Relaxed structures from a DFT study of Ni on W's site at the 1/2⟨111⟩ edge dislocation in W (Im-3m)

They can include metastable forms and reference structures, such as a clean host or a free molecule. Learned potentials proposed many of the starting structures, and made any amorphous part.

The defect in the dipole's cell (NiW608), relaxed in PBEsol with the first 429 atoms held:
609
Lattice="39.8148 0 0 0.4843 31.2347 -2.5757 0 0 7.7272" pbc="T T T"
W 0.711 15.689 -1.291
W 3.355 15.82 -1.294
W 16.659 15.759 -1.286
W 6.01 15.929 -1.294
W 14.012 15.882 -1.284
W 8.679 15.984 -1.291
W 11.351 15.967 -1.287
W 27.293 19.743 -1.307
W 29.903 19.706 -1.28
W 32.508 19.807 -1.268
W 24.691 19.888 -1.308
W 22.074 20.048 -1.298
W 35.114 19.969 -1.275
W 37.748 20.111 -1.284
W 0.592 20.234 -1.29
W 19.429 20.182 -1.291
W 3.272 20.339 -1.292
W 16.762 20.297 -1.286
W 5.967 20.417 -1.292
W 11.377 20.444 -1.288
W 14.076 20.389 -1.286
W 8.672 20.455 -1.29
W 28.317 24.322 -1.302
W 25.301 24.433 -1.316
W 34.634 24.493 -1.264
W 22.467 24.559 -1.307
W 37.432 24.606 -1.277
W 0.388 24.712 -1.285
W 19.688 24.675 -1.297
W 3.152 24.807 -1.289
W 16.925 24.777 -1.291
W 5.909 24.88 -1.291
W 8.663 24.918 -1.29
W 11.415 24.911 -1.289
W 14.168 24.861 -1.289
W 28.538 28.661 -1.29
W 31.413 28.692 -1.287
W 25.661 28.755 -1.287
W 34.294 28.822 -1.287
W 22.781 28.905 -1.29
W 19.92 29.047 -1.291
W 37.164 28.962 -1.287
W 40.011 29.091 -1.287
W 3.028 29.21 -1.289
W 17.08 29.177 -1.29
W 5.849 29.31 -1.29
W 14.257 29.289 -1.29
W 8.653 29.368 -1.291
W 11.45 29.361 -1.29
W 31.744 24.36 -1.244
W 5.374 9.097 -0.057
W 7.901 9.272 -0.063
W 26.541 22.045 -0.076
W 0.574 0.068 -0.001
W 17.627 0.074 -0.002
W 3.426 0.197 -0.001
W 14.772 0.211 -0.003
W 6.273 0.311 -0.003
W 11.928 0.324 0
W 9.102 0.365 -0.002
W 37.372 4.295 -0.003
W 0.37 4.408 -0.006
W 3.21 4.536 -0.01
W 14.991 4.553 0.006
W 6.105 4.687 -0.01
W 12.079 4.715 -0.001
W 9.093 4.819 0
W 37.193 8.722 -0.002
W 39.901 8.827 -0.008
W 2.76 8.949 -0.023
W 10.375 9.293 0.041
W 37.052 13.234 0.002
W 39.701 13.363 0
W 2.523 13.502 -0.004
W 5.157 13.643 -0.005
W 7.801 13.742 -0.004
W 13.098 13.666 0.002
W 10.452 13.753 0
W 34.318 17.644 0.003
W 36.952 17.787 0.001
W 18.472 17.949 0.001
W 39.592 17.923 -0.003
W 2.43 18.047 -0.005
W 5.097 18.148 -0.005
W 15.82 18.071 0.002
W 7.779 18.21 -0.003
W 10.468 18.217 0
W 13.151 18.166 0.002
W 29.042 21.943 -0.008
W 23.981 22.227 -0.038
W 34.084 22.199 0.041
W 36.724 22.337 0.015
W 21.334 22.366 -0.014
W 18.644 22.481 -0.005
W 39.41 22.452 0.003
W 2.308 22.552 -0.002
W 5.031 22.632 -0.004
W 15.933 22.578 -0.001
W 7.758 22.681 -0.003
W 10.486 22.687 -0.001
W 13.212 22.651 0
W 27.516 26.477 0.012
W 30.499 26.459 -0.01
W 24.566 26.638 -0.007
W 33.462 26.607 0.008
W 21.699 26.785 -0.009
W 36.336 26.751 0.008
W 18.875 26.91 -0.005
W 39.164 26.873 0.003
W 2.158 26.983 0
W 16.072 27.02 -0.002
W 4.952 27.076 -0.002
W 7.733 27.134 -0.003
W 10.508 27.145 -0.002
W 13.285 27.104 -0.001
W 33.269 30.965 0
W 36.119 31.087 -0.002
W 38.972 31.217 -0.001
W 12.895 9.13 0.063
W 31.534 22.019 0.076
W 7.845 6.914 1.249
W 36.509 2.071 1.286
W 39.346 2.193 1.285
W 2.385 2.325 1.284
W 13.895 2.44 1.286
W 5.261 2.468 1.286
W 8.141 2.579 1.282
W 11.014 2.568 1.288
W 36.365 6.465 1.286
W 39.13 6.564 1.281
W 2.091 6.674 1.271
W 4.908 6.789 1.259
W 14.248 6.765 1.31
W 11.331 6.902 1.325
W 36.219 10.936 1.29
W 38.894 11.047 1.287
W 1.731 11.175 1.279
W 4.355 11.326 1.27
W 14.775 11.3 1.302
W 6.958 11.479 1.267
W 9.565 11.543 1.288
W 12.173 11.461 1.306
W 36.124 15.464 1.291
W 38.766 15.598 1.287
W 1.592 15.734 1.284
W 14.896 15.844 1.292
W 4.239 15.86 1.281
W 12.24 15.945 1.29
W 6.899 15.955 1.283
W 9.57 15.986 1.287
W 28.16 19.714 1.275
W 30.771 19.728 1.302
W 25.556 19.831 1.266
W 33.374 19.86 1.307
W 22.949 19.998 1.275
W 35.988 20.02 1.298
W 20.313 20.139 1.283
W 38.631 20.154 1.289
W 1.483 20.271 1.284
W 17.653 20.261 1.288
W 4.169 20.369 1.283
W 6.868 20.435 1.285
W 12.278 20.431 1.289
W 14.973 20.361 1.29
W 9.574 20.457 1.287
W 29.625 24.324 1.299
W 26.275 24.381 1.25
W 32.724 24.407 1.321
W 23.402 24.52 1.266
W 35.573 24.531 1.308
W 20.612 24.637 1.277
W 38.357 24.643 1.295
W 1.309 24.746 1.289
W 17.845 24.745 1.283
W 4.072 24.835 1.286
W 15.086 24.836 1.286
W 6.828 24.898 1.285
W 9.58 24.921 1.286
W 12.332 24.899 1.287
W 26.622 28.713 1.289
W 29.496 28.659 1.29
W 32.372 28.73 1.287
W 23.739 28.855 1.287
W 35.253 28.87 1.289
W 20.871 29.001 1.285
W 38.115 29.006 1.289
W 1.141 29.131 1.288
W 18.025 29.135 1.285
W 3.97 29.246 1.286
W 6.786 29.336 1.285
W 12.383 29.343 1.285
W 15.196 29.255 1.286
W 9.586 29.374 1.285
W 3.644 8.994 2.544
W 6.228 9.16 2.504
W 8.746 9.3 2.54
W 27.375 21.99 2.507
W 24.843 22.174 2.525
W 18.579 0.028 2.575
W 1.525 0.112 2.575
W 4.377 0.238 2.574
W 15.724 0.166 2.573
W 7.218 0.338 2.571
W 12.874 0.291 2.574
W 10.042 0.362 2.574
W 35.505 4.226 2.575
W 38.308 4.331 2.572
W 1.313 4.449 2.568
W 4.167 4.583 2.566
W 7.089 4.737 2.574
W 13.058 4.661 2.581
W 10.076 4.81 2.566
W 38.098 8.755 2.572
W 0.982 8.865 2.564
W 13.754 9.07 2.625
W 11.222 9.255 2.642
W 37.936 13.276 2.577
W 0.766 13.408 2.574
W 3.401 13.55 2.571
W 13.976 13.623 2.578
W 6.037 13.683 2.571
W 11.336 13.732 2.577
W 8.685 13.758 2.573
W 32.56 17.559 2.578
W 35.196 17.692 2.578
W 37.831 17.834 2.575
W 19.353 17.905 2.576
W 0.66 17.966 2.572
W 16.705 18.033 2.577
W 3.317 18.084 2.57
W 14.043 18.138 2.578
W 5.99 18.174 2.571
W 8.675 18.219 2.573
W 11.364 18.205 2.576
W 29.852 21.943 2.608
W 32.369 22.081 2.645
W 34.953 22.248 2.605
W 22.222 22.323 2.556
W 19.544 22.444 2.569
W 37.614 22.377 2.585
W 0.498 22.487 2.577
W 16.838 22.548 2.574
W 3.215 22.581 2.572
W 14.12 22.63 2.576
W 5.939 22.653 2.572
W 8.667 22.688 2.573
W 11.395 22.68 2.575
W 28.518 26.434 2.583
W 31.505 26.505 2.575
W 25.536 26.583 2.568
W 22.649 26.739 2.566
W 34.427 26.659 2.583
W 37.282 26.793 2.581
W 19.814 26.871 2.57
W 40.102 26.911 2.577
W 3.09 27.016 2.574
W 17.005 26.986 2.572
W 5.88 27.1 2.573
W 8.658 27.144 2.573
W 11.433 27.137 2.574
W 14.212 27.08 2.574
W 34.218 31.004 2.575
W 37.07 31.13 2.574
W 3.022 6.712 3.841
W 5.87 6.835 3.829
W 5.223 11.382 3.842
W 7.826 11.514 3.846
W 26.424 19.783 3.842
W 23.821 19.945 3.847
W 27.263 24.342 3.824
W 24.346 24.479 3.839
W 21.538 24.598 3.849
W 34.625 1.996 3.863
W 37.454 2.111 3.861
W 0.48 2.236 3.86
W 3.342 2.372 3.86
W 14.856 2.39 3.862
W 6.223 2.512 3.862
W 11.973 2.532 3.86
W 9.099 2.584 3.859
W 37.286 6.497 3.86
W 0.238 6.599 3.854
W 8.96 6.919 3.85
W 12.319 6.864 3.899
W 37.113 10.971 3.865
W 39.78 11.088 3.86
W 2.609 11.222 3.852
W 13.041 11.413 3.883
W 10.437 11.53 3.874
W 34.358 15.382 3.868
W 37.005 15.508 3.865
W 39.646 15.643 3.862
W 2.473 15.778 3.858
W 15.778 15.802 3.867
W 5.124 15.897 3.857
W 13.127 15.916 3.867
W 7.788 15.974 3.86
W 10.46 15.981 3.864
W 29.031 19.7 3.86
W 31.639 19.763 3.882
W 34.242 19.916 3.879
W 21.195 20.095 3.856
W 36.866 20.067 3.87
W 18.542 20.222 3.863
W 39.518 20.195 3.863
W 2.377 20.306 3.859
W 15.868 20.331 3.865
W 5.068 20.395 3.859
W 7.77 20.447 3.861
W 13.178 20.412 3.865
W 10.476 20.453 3.863
W 30.748 24.329 3.899
W 33.686 24.453 3.89
W 36.505 24.568 3.879
W 18.767 24.71 3.857
W 39.28 24.678 3.868
W 2.231 24.778 3.863
W 16.005 24.808 3.861
W 4.99 24.859 3.861
W 7.746 24.911 3.861
W 10.498 24.919 3.862
W 13.25 24.882 3.862
W 27.58 28.676 3.862
W 30.454 28.664 3.868
W 24.7 28.804 3.863
W 33.333 28.774 3.864
W 36.209 28.917 3.865
W 21.824 28.954 3.861
W 39.063 29.049 3.864
W 18.971 29.092 3.86
W 2.086 29.171 3.863
W 16.137 29.217 3.861
W 4.91 29.28 3.861
W 13.319 29.319 3.861
W 7.72 29.356 3.861
W 10.518 29.371 3.861
W 16.676 0.12 5.149
W 5.325 0.277 5.149
W 13.822 0.253 5.149
W 8.161 0.356 5.148
W 36.438 4.259 5.149
W 39.246 4.369 5.146
W 2.259 4.491 5.142
W 5.133 4.634 5.141
W 11.078 4.768 5.137
W 39.001 8.79 5.146
W 1.873 8.905 5.135
W 4.513 9.043 5.108
W 7.064 9.223 5.073
W 1.645 13.455 5.149
W 4.278 13.598 5.146
W 6.918 13.717 5.147
W 38.711 17.879 5.149
W 1.544 18.008 5.147
W 4.206 18.118 5.146
W 6.884 18.195 5.147
W 28.222 21.951 5.107
W 25.703 22.115 5.086
W 23.107 22.277 5.124
W 20.442 22.406 5.141
W 17.742 22.515 5.148
W 4.122 22.608 5.147
W 6.848 22.669 5.148
W 29.501 26.424 5.149
W 23.604 26.691 5.143
W 20.755 26.829 5.144
W 17.939 26.949 5.147
W 6.806 27.119 5.148
W 9.583 27.148 5.149
W 15.141 27.052 5.149
W 39.438 0.025 5.15
W 2.475 0.155 5.151
W 10.984 0.347 5.151
W 14.028 4.606 5.156
W 8.095 4.783 5.159
W 12.057 9.2 5.225
W 9.556 9.3 5.156
W 36.167 13.195 5.154
W 38.819 13.319 5.152
W 14.854 13.577 5.154
W 12.218 13.703 5.154
W 9.568 13.762 5.15
W 33.439 17.599 5.154
W 36.074 17.739 5.153
W 17.589 17.992 5.153
W 14.932 18.106 5.154
W 9.572 18.221 5.15
W 12.259 18.189 5.153
W 30.696 21.97 5.212
W 33.223 22.145 5.207
W 35.836 22.293 5.172
W 38.511 22.415 5.157
W 1.403 22.52 5.151
W 15.027 22.606 5.151
W 9.577 22.69 5.15
W 12.304 22.668 5.151
W 26.515 26.529 5.15
W 32.489 26.555 5.159
W 35.384 26.706 5.16
W 38.225 26.834 5.155
W 1.223 26.947 5.152
W 4.022 27.047 5.15
W 12.358 27.123 5.15
W 32.322 30.931 5.152
W 35.168 31.045 5.15
W 38.021 31.173 5.15
W 35.567 2.032 6.438
W 38.399 2.151 6.436
W 1.431 2.28 6.436
W 15.814 2.339 6.439
W 4.301 2.42 6.437
W 12.933 2.49 6.436
W 7.182 2.55 6.436
W 10.057 2.582 6.439
W 38.208 6.53 6.435
W 1.163 6.636 6.426
W 3.961 6.749 6.413
W 6.849 6.882 6.393
W 38.005 11.008 6.439
W 0.849 11.131 6.433
W 3.483 11.273 6.424
W 6.089 11.435 6.417
W 8.694 11.537 6.429
W 35.241 15.422 6.443
W 37.886 15.553 6.44
W 13.293 6.811 6.466
W 10.273 6.922 6.451
W 13.906 11.357 6.457
W 11.304 11.501 6.455
W 19.299 15.62 -1.288
W 26.238 4.127 0.002
W 29.004 4.105 -0.003
W 31.786 4.125 0.002
W 23.457 4.196 0.002
W 34.572 4.195 0
W 20.663 4.299 0.002
W 17.843 4.416 0.005
W 23.592 8.638 -0.035
W 26.288 8.575 -0.003
W 29.006 8.552 0.007
W 31.741 8.573 0.001
W 34.472 8.634 0.003
W 20.862 8.728 0.003
W 18.158 8.838 0.007
W 15.492 8.967 0.026
W 26.336 13.046 -0.003
W 29.015 13.012 -0.004
W 31.709 13.045 0.003
W 23.664 13.135 -0.003
W 34.388 13.123 0.003
W 21.01 13.247 -0.004
W 18.366 13.382 -0.002
W 15.732 13.527 0.002
W 26.378 17.537 -0.004
W 29.027 17.479 -0.001
W 31.678 17.524 0.003
W 23.743 17.666 -0.004
W 21.112 17.811 -0.002
W 27.611 30.898 -0.001
W 30.433 30.888 0.002
W 24.774 30.994 0.001
W 21.921 31.125 0
W 25.277 1.929 1.289
W 28.077 1.876 1.289
W 30.873 1.889 1.288
W 22.46 2.031 1.288
W 33.683 1.963 1.288
W 19.626 2.155 1.29
W 16.772 2.291 1.288
W 28.095 6.329 1.288
W 30.845 6.334 1.29
W 22.596 6.441 1.291
W 25.347 6.369 1.289
W 33.602 6.384 1.289
W 19.835 6.535 1.292
W 17.062 6.647 1.3
W 25.417 10.824 1.284
W 28.115 10.785 1.286
W 30.82 10.793 1.29
W 33.524 10.846 1.291
W 22.732 10.91 1.284
W 20.059 11.019 1.286
W 17.405 11.148 1.292
W 25.469 15.324 1.283
W 28.134 15.257 1.286
W 30.806 15.266 1.289
W 33.471 15.344 1.292
W 22.819 15.438 1.282
W 20.179 15.575 1.286
W 17.54 15.713 1.29
W 27.162 4.109 2.575
W 29.933 4.103 2.578
W 32.713 4.144 2.577
W 24.385 4.17 2.575
W 21.601 4.268 2.581
W 18.785 4.375 2.579
W 15.948 4.505 2.582
W 24.481 8.615 2.581
W 27.179 8.563 2.61
W 29.922 8.555 2.575
W 32.653 8.59 2.579
W 21.772 8.695 2.57
W 35.378 8.661 2.577
W 19.059 8.8 2.581
W 16.377 8.921 2.593
W 27.23 13.034 2.572
W 29.916 13.019 2.577
W 24.553 13.098 2.571
W 32.604 13.066 2.579
W 21.897 13.203 2.575
W 35.278 13.157 2.579
W 19.246 13.337 2.573
W 16.609 13.478 2.577
W 27.261 17.509 2.572
W 29.911 17.482 2.576
W 24.621 17.617 2.571
W 21.989 17.763 2.573
W 28.552 30.883 2.577
W 31.377 30.905 2.578
W 25.721 30.954 2.576
W 22.873 31.08 2.577
W 20.017 31.218 2.575
W 26.211 1.907 3.865
W 29.008 1.872 3.865
W 31.808 1.908 3.863
W 23.401 1.993 3.865
W 20.573 2.113 3.864
W 17.726 2.244 3.865
W 29.009 6.327 3.867
W 31.763 6.347 3.865
W 23.538 6.437 3.88
W 26.26 6.352 3.864
W 34.523 6.408 3.864
W 20.758 6.501 3.867
W 17.988 6.608 3.872
W 15.196 6.724 3.884
W 26.312 10.804 3.862
W 29.013 10.78 3.865
W 31.721 10.805 3.866
W 23.642 10.856 3.872
W 34.425 10.873 3.867
W 20.948 10.982 3.861
W 18.287 11.104 3.866
W 15.65 11.246 3.875
W 26.355 15.293 3.86
W 29.024 15.253 3.862
W 31.696 15.286 3.866
W 23.701 15.397 3.858
W 21.059 15.527 3.86
W 18.42 15.667 3.864
W 22.676 8.665 5.147
W 25.444 13.068 5.147
W 22.779 13.169 5.146
W 20.128 13.292 5.149
W 28.143 17.488 5.149
W 25.499 17.576 5.147
W 22.866 17.714 5.147
W 25.312 4.149 5.152
W 28.085 4.102 5.154
W 30.859 4.111 5.153
W 22.528 4.228 5.151
W 33.641 4.168 5.152
W 19.725 4.337 5.154
W 16.899 4.46 5.159
Ni 25.396 8.586 5.16
W 28.102 8.554 5.154
W 30.835 8.562 5.155
W 33.561 8.61 5.154
W 36.285 8.69 5.152
W 19.957 8.763 5.152
W 17.267 8.878 5.164
W 14.618 9.017 5.187
W 28.123 13.021 5.151
W 30.813 13.029 5.153
W 33.497 13.092 5.154
W 17.488 13.429 5.152
W 30.795 17.498 5.153
W 20.233 17.859 5.151
W 26.666 30.923 5.15
W 29.492 30.879 5.152
W 23.823 31.035 5.153
W 20.969 31.172 5.151
W 27.144 1.886 6.44
W 29.941 1.878 6.441
W 32.745 1.933 6.439
W 24.34 1.962 6.44
W 21.517 2.071 6.441
W 18.677 2.199 6.441
W 29.928 6.326 6.44
W 24.434 6.39 6.441
W 27.158 6.36 6.426
W 32.684 6.363 6.441
W 35.441 6.435 6.439
W 21.68 6.472 6.439
W 18.914 6.572 6.446
W 24.521 10.845 6.433
W 27.195 10.767 6.422
W 29.918 10.786 6.44
W 32.625 10.824 6.442
W 21.842 10.942 6.434
W 35.321 10.903 6.442
W 19.173 11.059 6.439
W 16.524 11.195 6.447
W 27.244 15.272 6.436
W 29.915 15.255 6.441
W 32.584 15.312 6.443
W 24.585 15.356 6.433
W 21.938 15.483 6.436
W 16.13 6.685 6.456

The defect in the perfect supercell (NiW215), relaxed in PBEsol with the first 40 atoms held:
216
Lattice="21.8559 0 0 10.9279 20.0759 3.8636 0 0 7.7272" pbc="T T T"
W 13.66 0 0
W 14.571 0 2.576
W 14.571 8.923 2.576
W 9.107 13.384 2.576
W 11.839 13.384 2.576
W 14.571 13.384 2.576
W 17.303 13.384 2.576
W 13.66 2.231 3.864
W 13.66 6.692 3.864
W 13.66 11.153 3.864
W 21.856 15.615 3.864
W 24.588 15.615 3.864
W 27.32 15.615 3.864
W 12.749 0 5.152
W 12.749 8.923 5.152
W 10.017 13.384 5.152
W 12.749 13.384 5.152
W 15.481 13.384 5.152
W 18.213 13.384 5.152
W 23.677 17.845 5.152
W 26.409 17.845 5.152
W 11.839 11.153 6.439
W 14.571 11.153 6.439
W 20.035 15.615 6.439
W 22.767 15.615 6.439
W 25.499 15.615 6.439
W 28.231 15.615 6.439
W 13.66 8.923 7.727
W 10.928 13.384 7.727
W 13.66 13.384 7.727
W 16.392 13.384 7.727
W 24.588 17.845 7.727
W 12.749 11.153 9.015
W 15.481 11.153 9.015
W 20.945 15.615 9.015
W 23.677 15.615 9.015
W 26.409 15.615 9.015
W 29.141 15.615 9.015
W 22.767 17.845 10.303
W 25.499 17.845 10.303
W 2.733 0.01 0.001
W 5.462 0.005 0.003
W 8.192 0.004 0.001
W 10.927 0.001 0.001
W 16.394 0.001 0
W 19.128 0.004 0
W 1.826 2.232 1.293
W 7.28 2.233 1.289
W 10.014 2.232 1.289
W 12.748 2.232 1.289
W 15.483 2.232 1.288
W 18.22 2.234 1.288
W 20.956 2.237 1.285
W 4.53 2.259 1.277
W 7.282 6.69 1.289
W 10.015 6.691 1.289
W 12.748 6.691 1.289
W 15.483 6.691 1.288
W 18.219 6.69 1.287
W 23.681 6.683 1.286
W 22.791 4.459 2.54
W 0.913 0.004 2.578
W 3.644 0.008 2.578
W 6.367 0.01 2.575
W 9.104 0.002 2.577
W 11.838 0.001 2.576
W 17.305 0.003 2.575
W 20.04 0.005 2.575
W 3.639 4.462 2.576
W 6.362 4.462 2.583
W 9.101 4.462 2.576
W 11.838 4.461 2.577
W 14.572 4.462 2.577
W 17.306 4.461 2.574
W 20.042 4.462 2.577
W 6.367 8.914 2.573
W 9.104 8.921 2.578
W 11.838 8.922 2.576
W 17.305 8.921 2.575
W 20.039 8.918 2.574
W 22.769 8.918 2.575
W 25.498 8.916 2.577
W 20.035 13.383 2.575
W 22.767 13.382 2.576
W 25.498 13.382 2.575
W 28.23 13.382 2.576
W 2.733 2.24 3.866
W 5.461 2.236 3.865
W 8.192 2.234 3.866
W 10.926 2.232 3.865
W 16.395 2.232 3.863
W 19.13 2.234 3.863
W 21.861 2.235 3.868
W 5.461 6.689 3.862
W 8.191 6.689 3.866
W 10.926 6.691 3.865
W 16.395 6.691 3.863
W 19.13 6.689 3.862
W 21.861 6.687 3.863
W 24.588 6.683 3.863
W 21.857 11.15 3.863
W 24.588 11.149 3.863
W 8.195 11.151 3.863
W 10.927 11.153 3.864
W 16.393 11.153 3.864
W 19.126 11.151 3.864
W 27.319 11.15 3.863
W 10.93 15.618 3.864
W 13.66 15.616 3.864
W 16.391 15.617 3.865
W 19.123 15.616 3.864
W 30.053 15.616 3.863
W 20.959 4.461 5.146
W 1.823 0.007 5.152
W 4.552 0.005 5.153
W 7.282 0.005 5.154
W 10.015 0.002 5.152
W 15.483 0.001 5.151
W 18.217 0.002 5.151
W 20.954 0.009 5.155
W 4.532 4.465 5.189
W 7.28 4.461 5.151
W 10.015 4.462 5.154
W 12.748 4.461 5.151
W 15.483 4.462 5.151
W 18.22 4.462 5.152
W 23.683 4.462 5.155
W 7.281 8.918 5.153
W 10.015 8.921 5.152
W 15.483 8.921 5.151
W 18.216 8.921 5.15
W 20.953 8.913 5.153
W 23.677 8.915 5.15
W 26.407 8.919 5.151
W 7.285 13.383 5.152
W 20.946 13.382 5.151
W 23.678 13.382 5.151
W 26.409 13.383 5.151
W 10.019 17.848 5.153
W 15.48 17.85 5.152
W 18.212 17.849 5.153
W 20.944 17.847 5.152
W 29.142 17.847 5.152
W 12.751 17.852 5.152
W 3.641 2.24 6.441
W 6.368 2.237 6.443
W 9.102 2.233 6.441
W 11.838 2.232 6.44
W 14.573 2.232 6.439
W 17.306 2.232 6.439
W 20.04 2.233 6.44
W 3.639 6.689 6.437
W 6.366 6.686 6.444
W 9.101 6.69 6.441
W 11.838 6.691 6.44
W 14.572 6.691 6.439
W 17.307 6.691 6.439
W 20.041 6.691 6.439
W 22.768 11.149 6.439
W 25.498 11.147 6.439
W 6.374 11.151 6.439
W 9.106 11.152 6.439
W 17.304 11.152 6.44
W 20.036 11.15 6.439
W 9.107 15.616 6.439
W 11.839 15.616 6.441
W 14.57 15.617 6.44
W 17.302 15.617 6.44
W 22.791 2.26 6.456
W 22.79 6.665 6.451
W 0.003 0.004 7.727
Ni 2.734 4.455 7.734
W 5.459 4.462 7.731
W 8.194 4.462 7.731
W 10.925 4.462 7.727
W 13.661 4.462 7.728
W 16.396 4.461 7.728
W 19.128 4.462 7.725
W 21.863 4.463 7.723
W 5.462 8.919 7.729
W 8.192 8.919 7.728
W 10.926 8.921 7.728
W 16.394 8.921 7.727
W 19.128 8.919 7.727
W 21.859 8.918 7.725
W 24.588 8.913 7.727
W 8.195 13.383 7.728
W 19.125 13.383 7.727
W 21.857 13.382 7.726
W 24.588 13.383 7.727
W 27.319 13.381 7.727
W 10.929 17.849 7.729
W 13.66 17.849 7.729
W 16.392 17.849 7.728
W 19.122 17.848 7.727
W 21.855 17.846 7.727
W 27.321 17.846 7.727
W 30.054 17.848 7.728
W 4.531 6.663 9
W 20.954 6.686 9.012
W 23.678 11.148 9.014
W 26.409 11.15 9.014
W 7.284 11.15 9.015
W 10.016 11.151 9.015
W 18.214 11.152 9.015
W 20.947 11.15 9.015
W 10.018 15.617 9.015
W 12.751 15.618 9.016
W 15.481 15.617 9.016
W 18.213 15.616 9.016
W 11.84 17.849 10.305
W 17.302 17.849 10.304
W 20.034 17.847 10.303
W 28.233 17.848 10.303
W 30.964 17.849 10.303
W 14.57 17.851 10.305
